Relaxed crystal structures

Ba2Bi2O5 (Pnma), relaxed in r2SCAN:
{"group": "Pnma", "cell": {"a": 14.785, "b": 6.471, "c": 8.104}, "sites": [["Ba", "4c", 0.0689, 0.25, 0.6261], ["Ba", "4c", 0.0599, 0.25, 0.1242], ["Bi", "4c", 0.1845, 0.75, 0.3756], ["Bi", "4c", 0.1896, 0.75, 0.8775], ["O", "8d", 0.0906, 0.5179, 0.3689], ["O", "8d", 0.0952, 0.5188, 0.8807], ["O", "4c", 0.2321, 0.75, 0.1278]]}

Ba5Bi2O9Cl2 (P63/mmc), relaxed in r2SCAN:
{"group": "P6_3/mmc", "cell": {"a": 6.09, "c": 25.203}, "sites": [["Ba", "2c", "1/3", "2/3", 0.25], ["Ba", "4f", "2/3", "1/3", 0.1701], ["Ba", "4f", "1/3", "2/3", 0.0806], ["Bi", "4e", 0, 0, 0.1887], ["O", "6h", 0.8474, 0.6948, 0.25], ["O", "12k", 0.1718, 0.3436, 0.1535], ["Cl", "4f", "2/3", "1/3", 0.047]]}

KLaBi2O5 (Pnma), relaxed in r2SCAN:
{"group": "Pnma", "cell": {"a": 14.056, "b": 6.277, "c": 7.739}, "sites": [["La", "4c", 0.0622, 0.25, 0.6214], ["K", "4c", 0.06, 0.25, 0.1174], ["Bi", "4c", 0.194, 0.75, 0.3817], ["Bi", "4c", 0.195, 0.75, 0.85], ["O", "8d", 0.0886, 0.5199, 0.3909], ["O", "8d", 0.1008, 0.5032, 0.842], ["O", "4c", 0.2356, 0.75, 0.117]]}
